Relaxed crystal structures

Mn2CrO4 (C2/c), relaxed in HSE06:
{"group": "C2/c", "cell": {"a": 8.228, "b": 8.364, "c": 5.969, "beta": 132.17}, "sites": [["Mn", "4c", 0.25, 0.25, 0], ["Mn", "4e", 0, 0.3816, 0.25], ["Cr", "4a", 0, 0, 0], ["O", "8f", 0.0202, 0.2359, 0.0005], ["O", "8f", 0.2191, 0.0165, 0.9533]]}

CdMn16Cr7O32 (P1), relaxed in HSE06:
{"group": "P1", "cell": {"a": 8.399, "b": 10.201, "c": 8.838, "alpha": 114.95, "beta": 90.09, "gamma": 113.77}, "sites": [["Mn", "1a", 0.3739, 0.2496, 0.1251], ["Mn", "1a", 0.759, 1.005, 0.2487], ["Mn", "1a", 0.1867, 0.1267, 0.4386], ["Mn", "1a", 0.0817, 0.3859, 0.3149], ["Mn", "1a", 0.1133, 0.7417, 0.3782], ["Mn", "1a", 0.5059, 0.5022, 0.5025], ["Mn", "1a", 0.9276, 0.6217, 0.6899], ["Mn", "1a", 0.8209, 0.8782, 0.5599], ["Mn", "1a", 0.891, 0.2593, 0.6194], ["Mn", "1a", 0.2477, 0.9949, 0.7524], ["Mn", "1a", 0.6884, 0.1274, 0.9447], ["Mn", "1a", 0.5694, 0.3692, 0.8092], ["Mn", "1a", 0.6257, 0.7493, 0.881], ["Mn", "1a", 0.0009, 0.4982, -0.0008], ["Mn", "1a", 0.4319, 0.6272, 0.1905], ["Mn", "1a", 0.3169, 0.874, 0.062], ["Cd", "1a", 0.4997, 1.0013, 0.5022], ["Cr", "1a", 0.6361, 0.2568, 0.3717], ["Cr", "1a", 0.2574, 0.501, 0.7555], ["Cr", "1a", 0.3728, 0.7459, 0.6307], ["Cr", "1a", 1.0014, 1.0016, 1.0044], ["Cr", "1a", 0.1266, 0.2485, 0.8748], ["Cr", "1a", 0.7453, 0.4985, 0.2457], ["Cr", "1a", 0.8764, 0.7493, 0.1268], ["O", "1a", 0.2208, 0.9694, 0.4961], ["O", "1a", 0.9866, 0.5138, 0.2554], ["O", "1a", 0.4081, 0.2721, 0.3897], ["O", "1a", 0.8613, 0.2324, 0.3538], ["O", "1a", 0.3388, 0.7312, 0.3993], ["O", "1a", 0.8803, 0.7364, 0.3454], ["O", "1a", 0.9806, 0.9928, 0.2257], ["O", "1a", 0.2767, 0.5052, 0.5314], ["O", "1a", 0.0166, 0.4861, 0.7436], ["O", "1a", 0.7815, 0.026, 0.4749], ["O", "1a", 0.1471, 0.7667, 0.6443], ["O", "1a", 0.6049, 0.7344, 0.6181], ["O", "1a", 0.1209, 0.2624, 0.6544], ["O", "1a", 0.6693, 0.27, 0.6016], ["O", "1a", 0.7326, 0.4966, 0.4712], ["O", "1a", 0.0154, 0.0079, 0.7809], ["O", "1a", 0.7558, 0.9849, 1.0175], ["O", "1a", 0.5034, 0.5229, 0.7665], ["O", "1a", 0.9002, 0.2679, 0.8817], ["O", "1a", 0.3508, 0.2255, 0.8619], ["O", "1a", 0.862, 0.7603, 0.9052], ["O", "1a", 0.3926, 0.7401, 0.8549], ["O", "1a", 0.4749, 0.9845, 0.7482], ["O", "1a", 0.7713, 0.5089, 0.0241], ["O", "1a", 0.5007, 0.4787, 0.2385], ["O", "1a", 0.2426, 0.0208, 0.0158], ["O", "1a", 0.6543, 0.7778, 0.1449], ["O", "1a", 0.1007, 0.7283, 0.1146], ["O", "1a", 0.6112, 0.2602, 0.1488], ["O", "1a", 0.1387, 0.2422, 0.099], ["O", "1a", 0.231, 0.4904, 0.9761], ["O", "1a", 0.5405, 0.0165, 0.2537]]}

AgMn16Cr7O32 (P-1), relaxed in HSE06:
{"group": "P-1", "cell": {"a": 8.4, "b": 8.811, "c": 10.183, "alpha": 115.09, "beta": 113.57, "gamma": 90.43}, "sites": [["Ag", "1a", 0, 0, 0], ["Mn", "1b", 0, 0, 0.5], ["Mn", "1h", 0.5, 0.5, 0.5], ["Mn", "2i", 0.0668, 0.3027, 0.3622], ["Mn", "2i", 0.1259, 0.3782, 0.7487], ["Mn", "2i", 0.1834, 0.4403, 0.1254], ["Mn", "2i", 0.2616, 0.7467, 0.0094], ["Mn", "2i", 0.3113, 0.0552, 0.8787], ["Mn", "2i", 0.3931, 0.1165, 0.2612], ["Mn", "2i", 0.4173, 0.1886, 0.6123], ["Cr", "1e", 0.5, 0.5, 0], ["Cr", "2i", 0.1344, 0.8677, 0.2563], ["Cr", "2i", 0.2404, 0.7421, 0.4993], ["Cr", "2i", 0.376, 0.6262, 0.7504], ["O", "2i", 0.0042, 0.2639, 0.5202], ["O", "2i", 0.0457, 0.7422, 0.0191], ["O", "2i", 0.0989, 0.1165, 0.7352], ["O", "2i", 0.1064, 0.6432, 0.2607], ["O", "2i", 0.1555, 0.6442, 0.7797], ["O", "2i", 0.1796, 0.1009, 0.2826], ["O", "2i", 0.2264, 0.9677, 0.4971], ["O", "2i", 0.2581, 0.5123, 0.9851], ["O", "2i", 0.2686, 0.5209, 0.509], ["O", "2i", 0.2944, 0.9685, 0.0314], ["O", "2i", 0.3615, 0.8489, 0.2361], ["O", "2i", 0.3615, 0.4035, 0.7599], ["O", "2i", 0.3781, 0.845, 0.7374], ["O", "2i", 0.3975, 0.3814, 0.2674], ["O", "2i", 0.4791, 0.7522, 0.5119], ["O", "2i", 0.486, 0.7226, 0.9934]]}

Mn16AuCr7O32 (P-1), relaxed in HSE06:
{"group": "P-1", "cell": {"a": 8.408, "b": 8.848, "c": 10.204, "alpha": 64.92, "beta": 66.27, "gamma": 89.86}, "sites": [["Mn", "1a", 0, 0, 0], ["Mn", "1e", 0.5, 0.5, 0], ["Mn", "2i", 0.0672, 0.311, 0.1276], ["Mn", "2i", 0.1272, 0.3781, 0.7472], ["Mn", "2i", 0.1852, 0.4342, 0.3737], ["Mn", "2i", 0.2585, 0.751, 0.492], ["Mn", "2i", 0.3119, 0.0626, 0.6256], ["Mn", "2i", 0.3902, 0.1287, 0.2298], ["Mn", "2i", 0.4186, 0.1868, 0.8867], ["Au", "1b", 0, 0, 0.5], ["Cr", "1h", 0.5, 0.5, 0.5], ["Cr", "2i", 0.1379, 0.8778, 0.2355], ["Cr", "2i", 0.2404, 0.7419, 0.0019], ["Cr", "2i", 0.3749, 0.6268, 0.7484], ["O", "2i", 0.0037, 0.2663, 0.9749], ["O", "2i", 0.0273, 0.7833, 0.4793], ["O", "2i", 0.0942, 0.1111, 0.7714], ["O", "2i", 0.1077, 0.6446, 0.2444], ["O", "2i", 0.1526, 0.6449, 0.7211], ["O", "2i", 0.1923, 0.1156, 0.188], ["O", "2i", 0.229, 0.9659, 0.9998], ["O", "2i", 0.2523, 0.0175, 0.4652], ["O", "2i", 0.2557, 0.4918, 0.5173], ["O", "2i", 0.2687, 0.5237, 0.989], ["O", "2i", 0.3597, 0.8588, 0.2646], ["O", "2i", 0.3618, 0.404, 0.7399], ["O", "2i", 0.3836, 0.848, 0.7586], ["O", "2i", 0.4009, 0.3839, 0.2284], ["O", "2i", 0.474, 0.7482, 0.9942], ["O", "2i", 0.4839, 0.7249, 0.506]]}

Mn16PtCr7O32 (P-1), relaxed in HSE06:
{"group": "P-1", "cell": {"a": 8.467, "b": 8.76, "c": 10.207, "alpha": 64.61, "beta": 65.56, "gamma": 89.12}, "sites": [["Mn", "1a", 0, 0, 0], ["Mn", "1e", 0.5, 0.5, 0], ["Mn", "2i", 0.0617, 0.2969, 0.1374], ["Mn", "2i", 0.1305, 0.3741, 0.7446], ["Mn", "2i", 0.1825, 0.4312, 0.3742], ["Mn", "2i", 0.2587, 0.7536, 0.4862], ["Mn", "2i", 0.3131, 0.0655, 0.6174], ["Mn", "2i", 0.3945, 0.1335, 0.2308], ["Mn", "2i", 0.4151, 0.1913, 0.8979], ["Pt", "1b", 0, 0, 0.5], ["Cr", "1h", 0.5, 0.5, 0.5], ["Cr", "2i", 0.1414, 0.8796, 0.2336], ["Cr", "2i", 0.2334, 0.7418, 0.9993], ["Cr", "2i", 0.3664, 0.6257, 0.7491], ["O", "2i", 0.0104, 0.2314, 0.9808], ["O", "2i", 0.0314, 0.7816, 0.4746], ["O", "2i", 0.0905, 0.1032, 0.7742], ["O", "2i", 0.103, 0.6445, 0.2428], ["O", "2i", 0.1496, 0.6437, 0.7192], ["O", "2i", 0.217, 0.1229, 0.1647], ["O", "2i", 0.2254, 0.9699, 0.9946], ["O", "2i", 0.2418, 0.524, 0.9872], ["O", "2i", 0.2557, 0.0184, 0.4598], ["O", "2i", 0.2577, 0.4877, 0.516], ["O", "2i", 0.3584, 0.4013, 0.7402], ["O", "2i", 0.3637, 0.8564, 0.2565], ["O", "2i", 0.3796, 0.8492, 0.7568], ["O", "2i", 0.4077, 0.3867, 0.228], ["O", "2i", 0.4619, 0.7257, 0.9973], ["O", "2i", 0.481, 0.7262, 0.5044]]}

CaMn16Cr7O32 (P1), relaxed in HSE06:
{"group": "P1", "cell": {"a": 8.399, "b": 10.203, "c": 8.838, "alpha": 114.94, "beta": 90.12, "gamma": 113.72}, "sites": [["Mn", "1a", 0.3739, 0.2496, 0.1251], ["Mn", "1a", 0.7525, 1.0048, 0.2536], ["Mn", "1a", 0.1774, 0.1209, 0.4465], ["Mn", "1a", 0.0729, 0.378, 0.3162], ["Mn", "1a", 0.1079, 0.7392, 0.3875], ["Mn", "1a", 0.4939, 0.497, 0.5037], ["Mn", "1a", 0.9176, 0.613, 0.6915], ["Mn", "1a", 0.8137, 0.8735, 0.5675], ["Mn", "1a", 0.8872, 0.258, 0.6275], ["Mn", "1a", 0.2404, 0.9937, 0.7573], ["Mn", "1a", 0.6825, 0.1252, 0.9443], ["Mn", "1a", 0.5688, 0.3732, 0.8161], ["Mn", "1a", 0.626, 0.7499, 0.8811], ["Mn", "1a", -0.001, 0.5012, 0.0071], ["Mn", "1a", 0.4297, 0.6292, 0.197], ["Mn", "1a", 0.3126, 0.8725, 0.0621], ["Ca", "1a", 0.4993, 0.9994, 0.5057], ["Cr", "1a", 0.6277, 0.2538, 0.3754], ["Cr", "1a", 0.2547, 0.5009, 0.7608], ["Cr", "1a", 0.3631, 0.7419, 0.6343], ["Cr", "1a", 0.9984, 0.9976, 1.0017], ["Cr", "1a", 0.1234, 0.2499, 0.8794], ["Cr", "1a", 0.742, 0.4982, 0.2506], ["Cr", "1a", 0.8731, 0.7509, 0.1317], ["O", "1a", 0.2174, 0.9725, 0.5312], ["O", "1a", 0.9824, 0.5128, 0.2623], ["O", "1a", 0.395, 0.2644, 0.3888], ["O", "1a", 0.8535, 0.2332, 0.3617], ["O", "1a", 0.3299, 0.729, 0.4044], ["O", "1a", 0.8782, 0.7366, 0.3518], ["O", "1a", 0.9839, 0.9913, 0.2253], ["O", "1a", 0.2672, 0.5024, 0.5352], ["O", "1a", 0.0139, 0.486, 0.7514], ["O", "1a", 0.7788, 0.0306, 0.5105], ["O", "1a", 0.1379, 0.7665, 0.6526], ["O", "1a", 0.5915, 0.7273, 0.6158], ["O", "1a", 0.1201, 0.2633, 0.6613], ["O", "1a", 0.6619, 0.2686, 0.6071], ["O", "1a", 0.7229, 0.4942, 0.4747], ["O", "1a", 0.0191, 0.0066, 0.7807], ["O", "1a", 0.7572, 0.9784, 0.9899], ["O", "1a", 0.4995, 0.5209, 0.7678], ["O", "1a", 0.8992, 0.2711, 0.892], ["O", "1a", 0.3459, 0.221, 0.8607], ["O", "1a", 0.8609, 0.7571, 0.9074], ["O", "1a", 0.3887, 0.739, 0.8575], ["O", "1a", 0.4585, 0.982, 0.7523], ["O", "1a", 0.7689, 0.5093, 0.0303], ["O", "1a", 0.4958, 0.4758, 0.2396], ["O", "1a", 0.2437, 0.0141, -0.0111], ["O", "1a", 0.6486, 0.7738, 0.1449], ["O", "1a", 0.0998, 0.7317, 0.1247], ["O", "1a", 0.6071, 0.2592, 0.1512], ["O", "1a", 0.1379, 0.2388, 0.1009], ["O", "1a", 0.2286, 0.4901, 0.9822], ["O", "1a", 0.5262, 0.0154, 0.2584]]}

Mn16FeCr7O32 (P-1), relaxed in HSE06:
{"group": "P-1", "cell": {"a": 8.362, "b": 8.86, "c": 10.163, "alpha": 65.32, "beta": 65.75, "gamma": 89.98}, "sites": [["Mn", "1a", 0, 0, 0], ["Mn", "1e", 0.5, 0.5, 0], ["Mn", "2i", 0.0699, 0.3127, 0.1244], ["Mn", "2i", 0.1257, 0.3746, 0.7502], ["Mn", "2i", 0.182, 0.4384, 0.3746], ["Mn", "2i", 0.2494, 0.7494, 0.5005], ["Mn", "2i", 0.3192, 0.0634, 0.625], ["Mn", "2i", 0.3768, 0.124, 0.2486], ["Mn", "2i", 0.4308, 0.1881, 0.8751], ["Fe", "1b", 0, 0, 0.5], ["Cr", "1h", 0.5, 0.5, 0.5], ["Cr", "2i", 0.1269, 0.8747, 0.2484], ["Cr", "2i", 0.2488, 0.7493, 0.9997], ["Cr", "2i", 0.3749, 0.6249, 0.75], ["O", "2i", 0.0033, 0.7399, 0.0197], ["O", "2i", 0.0208, 0.7728, 0.4912], ["O", "2i", 0.1, 0.1146, 0.7705], ["O", "2i", 0.1128, 0.652, 0.2412], ["O", "2i", 0.1405, 0.0989, 0.2541], ["O", "2i", 0.1487, 0.6355, 0.7296], ["O", "2i", 0.2299, 0.9729, 0.0067], ["O", "2i", 0.2484, 0.0106, 0.4799], ["O", "2i", 0.2546, 0.4895, 0.5199], ["O", "2i", 0.2702, 0.5271, 0.9922], ["O", "2i", 0.352, 0.8648, 0.2696], ["O", "2i", 0.3627, 0.4026, 0.7425], ["O", "2i", 0.3866, 0.8477, 0.7579], ["O", "2i", 0.3995, 0.3856, 0.2289], ["O", "2i", 0.4794, 0.7226, 0.5075], ["O", "2i", 0.4945, 0.7603, 0.9804]]}

Mn16Cr7RhO32 (P-1), relaxed in HSE06:
{"group": "P-1", "cell": {"a": 8.372, "b": 8.852, "c": 10.167, "alpha": 114.72, "beta": 114.15, "gamma": 90.02}, "sites": [["Mn", "1a", 0, 0, 0], ["Mn", "1e", 0.5, 0.5, 0], ["Mn", "2i", 0.0698, 0.3125, 0.8755], ["Mn", "2i", 0.1212, 0.3749, 0.2477], ["Mn", "2i", 0.1822, 0.4366, 0.6259], ["Mn", "2i", 0.2489, 0.7497, 0.4991], ["Mn", "2i", 0.3168, 0.0623, 0.3741], ["Mn", "2i", 0.3746, 0.1245, 0.7497], ["Mn", "2i", 0.432, 0.1877, 0.1261], ["Cr", "1b", 0, 0, 0.5], ["Cr", "2i", 0.1253, 0.8749, 0.7499], ["Cr", "2i", 0.2514, 0.7511, 0.0004], ["Cr", "2i", 0.3732, 0.6259, 0.2482], ["Rh", "1h", 0.5, 0.5, 0.5], ["O", "2i", 0.0061, 0.7405, 0.9814], ["O", "2i", 0.0197, 0.7774, 0.5079], ["O", "2i", 0.1002, 0.1152, 0.2296], ["O", "2i", 0.1145, 0.6525, 0.7588], ["O", "2i", 0.1377, 0.0977, 0.7421], ["O", "2i", 0.148, 0.6365, 0.2693], ["O", "2i", 0.2298, 0.9736, 0.9923], ["O", "2i", 0.2456, 0.0104, 0.52], ["O", "2i", 0.246, 0.4903, 0.477], ["O", "2i", 0.2703, 0.5274, 0.0066], ["O", "2i", 0.3505, 0.8638, 0.7289], ["O", "2i", 0.357, 0.4019, 0.2524], ["O", "2i", 0.388, 0.8493, 0.2422], ["O", "2i", 0.4002, 0.3852, 0.7704], ["O", "2i", 0.4781, 0.726, 0.4898], ["O", "2i", 0.4969, 0.7611, 0.0205]]}

Mn16PdCr7O32 (P1), relaxed in HSE06:
{"group": "P1", "cell": {"a": 8.391, "b": 10.189, "c": 8.827, "alpha": 114.95, "beta": 90.03, "gamma": 113.91}, "sites": [["Mn", "1a", 0.3739, 0.2496, 0.1251], ["Mn", "1a", 0.7519, 1.0028, 0.2564], ["Mn", "1a", 0.1812, 0.121, 0.4476], ["Mn", "1a", 0.0721, 0.3763, 0.3174], ["Mn", "1a", 0.111, 0.7404, 0.3868], ["Mn", "1a", 0.4951, 0.4961, 0.5046], ["Mn", "1a", 0.9181, 0.6124, 0.6915], ["Mn", "1a", 0.8116, 0.872, 0.5673], ["Mn", "1a", 0.882, 0.2545, 0.6295], ["Mn", "1a", 0.2411, 0.9925, 0.7576], ["Mn", "1a", 0.6828, 0.1242, 0.944], ["Mn", "1a", 0.5666, 0.3685, 0.8141], ["Mn", "1a", 0.6245, 0.7475, 0.8831], ["Mn", "1a", -0.0005, 0.4997, 0.0076], ["Mn", "1a", 0.4315, 0.6319, 0.2002], ["Mn", "1a", 0.3129, 0.8721, 0.0644], ["Pd", "1a", 0.498, 0.9987, 0.5073], ["Cr", "1a", 0.6261, 0.251, 0.3767], ["Cr", "1a", 0.2523, 0.4994, 0.7603], ["Cr", "1a", 0.3658, 0.7429, 0.6352], ["Cr", "1a", 0.9975, 0.9963, 1.0027], ["Cr", "1a", 0.1248, 0.2497, 0.8805], ["Cr", "1a", 0.7432, 0.497, 0.252], ["Cr", "1a", 0.8728, 0.7486, 0.1315], ["O", "1a", 0.2215, 0.9736, 0.5323], ["O", "1a", 0.9848, 0.5129, 0.2639], ["O", "1a", 0.3957, 0.2653, 0.389], ["O", "1a", 0.8525, 0.2307, 0.3636], ["O", "1a", 0.334, 0.7334, 0.4084], ["O", "1a", 0.8796, 0.7364, 0.3529], ["O", "1a", 0.9847, 0.9904, 0.2267], ["O", "1a", 0.2677, 0.5023, 0.5354], ["O", "1a", 0.0112, 0.484, 0.7512], ["O", "1a", 0.7695, 0.0265, 0.5111], ["O", "1a", 0.1404, 0.7671, 0.6538], ["O", "1a", 0.5932, 0.726, 0.6181], ["O", "1a", 0.1171, 0.2608, 0.6605], ["O", "1a", 0.6584, 0.2644, 0.6055], ["O", "1a", 0.724, 0.4928, 0.4754], ["O", "1a", 0.0197, 0.005, 0.7802], ["O", "1a", 0.7567, 0.9783, 0.993], ["O", "1a", 0.4974, 0.519, 0.769], ["O", "1a", 0.9002, 0.2701, 0.8924], ["O", "1a", 0.3464, 0.2217, 0.8633], ["O", "1a", 0.8609, 0.7561, 0.9076], ["O", "1a", 0.3881, 0.7386, 0.8586], ["O", "1a", 0.4613, 0.9838, 0.7505], ["O", "1a", 0.7689, 0.5069, 0.03], ["O", "1a", 0.4972, 0.4765, 0.2409], ["O", "1a", 0.2441, 0.0127, -0.0118], ["O", "1a", 0.6495, 0.7721, 0.1447], ["O", "1a", 0.0999, 0.7306, 0.1253], ["O", "1a", 0.6071, 0.2574, 0.1519], ["O", "1a", 0.1374, 0.2379, 0.1018], ["O", "1a", 0.229, 0.4902, 0.9834], ["O", "1a", 0.5227, 0.0124, 0.2643]]}

Mn16PdCr7O32 (P-1), relaxed in HSE06:
{"group": "P-1", "cell": {"a": 8.445, "b": 8.753, "c": 10.212, "alpha": 64.73, "beta": 65.61, "gamma": 89.16}, "sites": [["Mn", "1a", 0, 0, 0], ["Mn", "1e", 0.5, 0.5, 0], ["Mn", "2i", 0.0612, 0.3016, 0.133], ["Mn", "2i", 0.1305, 0.3728, 0.7443], ["Mn", "2i", 0.1813, 0.431, 0.3744], ["Mn", "2i", 0.2566, 0.7544, 0.488], ["Mn", "2i", 0.314, 0.0653, 0.6174], ["Mn", "2i", 0.3922, 0.1321, 0.2336], ["Mn", "2i", 0.4173, 0.1911, 0.8958], ["Pd", "1b", 0, 0, 0.5], ["Cr", "1h", 0.5, 0.5, 0.5], ["Cr", "2i", 0.1402, 0.8793, 0.2357], ["Cr", "2i", 0.2352, 0.743, 0.9991], ["Cr", "2i", 0.3677, 0.6258, 0.7485], ["O", "2i", 0.0093, 0.2308, 0.9804], ["O", "2i", 0.0309, 0.7799, 0.4757], ["O", "2i", 0.0913, 0.1031, 0.7744], ["O", "2i", 0.1043, 0.6454, 0.2419], ["O", "2i", 0.1496, 0.6426, 0.7198], ["O", "2i", 0.2061, 0.1207, 0.1775], ["O", "2i", 0.2263, 0.9716, 0.9961], ["O", "2i", 0.2433, 0.5257, 0.9867], ["O", "2i", 0.2557, 0.018, 0.4619], ["O", "2i", 0.2571, 0.4866, 0.5166], ["O", "2i", 0.3588, 0.4008, 0.7405], ["O", "2i", 0.3631, 0.8577, 0.2574], ["O", "2i", 0.38, 0.8492, 0.7572], ["O", "2i", 0.4071, 0.3877, 0.2276], ["O", "2i", 0.4662, 0.7282, 0.9954], ["O", "2i", 0.4802, 0.7259, 0.5047]]}
